Relaxed structures: CuHg2GaSe4

In CuHg2GaSe4, a fraction x of the Hg atoms was replaced by Cd. Every composition used one cell of 16 atoms with 4 of these sites, and the atoms and the lattice relaxed.

CuHg2GaSe4 (Fmm2), relaxed in r2SCAN (VASP):
{"group": "Fmm2", "cell": {"a": 8.25, "b": 8.253, "c": 12.0}, "sites": [["Cu", "4a", 0, 0, 0], ["Ga", "4a", 0, 0, 0.5001], ["Hg", "8b", 0.25, 0.25, 0.25], ["Se", "8c", 0, 0.2491, 0.8917], ["Se", "8d", 0.249, 0, 0.1083]]}

CuHg2GaSe4 (Fmm2), relaxed in PBEsol (VASP):
{"group": "Fmm2", "cell": {"a": 8.198, "b": 8.202, "c": 11.917}, "sites": [["Cu", "4a", 0, 0, 0], ["Ga", "4a", 0, 0, 0.5], ["Hg", "8b", 0.25, 0.25, 0.25], ["Se", "8c", 0, 0.2469, 0.8912], ["Se", "8d", 0.2468, 0, 0.1087]]}

Cu2CdHg3Ga2Se8 (C2), relaxed in PBEsol (VASP):
{"group": "C2", "cell": {"a": 8.195, "b": 11.89, "c": 8.199, "beta": 90.01}, "sites": [["Cd", "2b", 0, 0.5001, 0.5], ["Cu", "4c", 0.2496, 0.75, 0.7485], ["Ga", "4c", 0.2499, 0.25, 0.7504], ["Hg", "2a", 0, 0.5, 0], ["Hg", "2a", 0, 0.9999, 0], ["Hg", "2b", 0, 0, 0.5], ["Se", "4c", 0.0024, 0.6403, 0.7485], ["Se", "4c", 0.0035, 0.1414, 0.2499], ["Se", "4c", 0.2485, 0.3599, 0.4982], ["Se", "4c", 0.2498, 0.8584, 0.9962]]}

CuCdHgGaSe4 (C2), relaxed in r2SCAN (VASP):
{"group": "C2", "cell": {"a": 8.253, "b": 11.92, "c": 5.836, "beta": 134.99}, "sites": [["Cd", "2b", 0, 0.2499, 0.5], ["Cu", "2a", 0, 0.9998, 0], ["Ga", "2a", 0, 0.5002, 0], ["Hg", "2b", 0, 0.7501, 0.5], ["Se", "4c", 0.2479, 0.1093, 0.9965], ["Se", "4c", 0.2482, 0.3907, 0.5001]]}

CuCdHgGaSe4 (C2), relaxed in PBEsol (VASP):
{"group": "C2", "cell": {"a": 8.192, "b": 11.864, "c": 5.793, "beta": 134.98}, "sites": [["Cd", "2b", 0, 0.2499, 0.5], ["Cu", "2a", 0, 0, 0], ["Ga", "2a", 0, 0.5, 0], ["Hg", "2b", 0, 0.7501, 0.5], ["Se", "4c", 0.2458, 0.1096, 0.9969], ["Se", "4c", 0.2491, 0.8904, 0.4949]]}

Cu2Cd3HgGa2Se8 (C2), relaxed in PBEsol (VASP):
{"group": "C2", "cell": {"a": 8.195, "b": 11.822, "c": 8.199, "beta": 90.0}, "sites": [["Cd", "2a", 0, 0.0003, 0], ["Cd", "2b", 0, 0.0002, 0.5], ["Cd", "2b", 0, 0.4998, 0.5], ["Cu", "4c", 0.2498, 0.25, 0.2515], ["Ga", "4c", 0.2499, 0.75, 0.2496], ["Hg", "2a", 0, 0.4997, 0], ["Se", "4c", 0.0017, 0.1395, 0.25], ["Se", "4c", 0.0028, 0.6404, 0.7484], ["Se", "4c", 0.2483, 0.8592, 0.9967], ["Se", "4c", 0.25, 0.3609, 0.4988]]}

CuCd2GaSe4 (Fmm2), relaxed in r2SCAN (VASP):
{"group": "Fmm2", "cell": {"a": 8.261, "b": 8.265, "c": 11.829}, "sites": [["Cd", "8b", 0.25, 0.25, 0.25], ["Cu", "4a", 0, 0, 0.9996], ["Ga", "4a", 0, 0, 0.5003], ["Se", "8c", 0, 0.2492, 0.3897], ["Se", "8d", 0.2495, 0, 0.6104]]}

CuCd2GaSe4 (Fmm2), relaxed in PBEsol (VASP):
{"group": "Fmm2", "cell": {"a": 8.198, "b": 8.201, "c": 11.774}, "sites": [["Cd", "8b", 0.25, 0.25, 0.25], ["Cu", "4a", 0, 0, 0], ["Ga", "4a", 0, 0, 0.5], ["Se", "8c", 0, 0.2482, 0.8895], ["Se", "8d", 0.2481, 0, 0.1105]]}
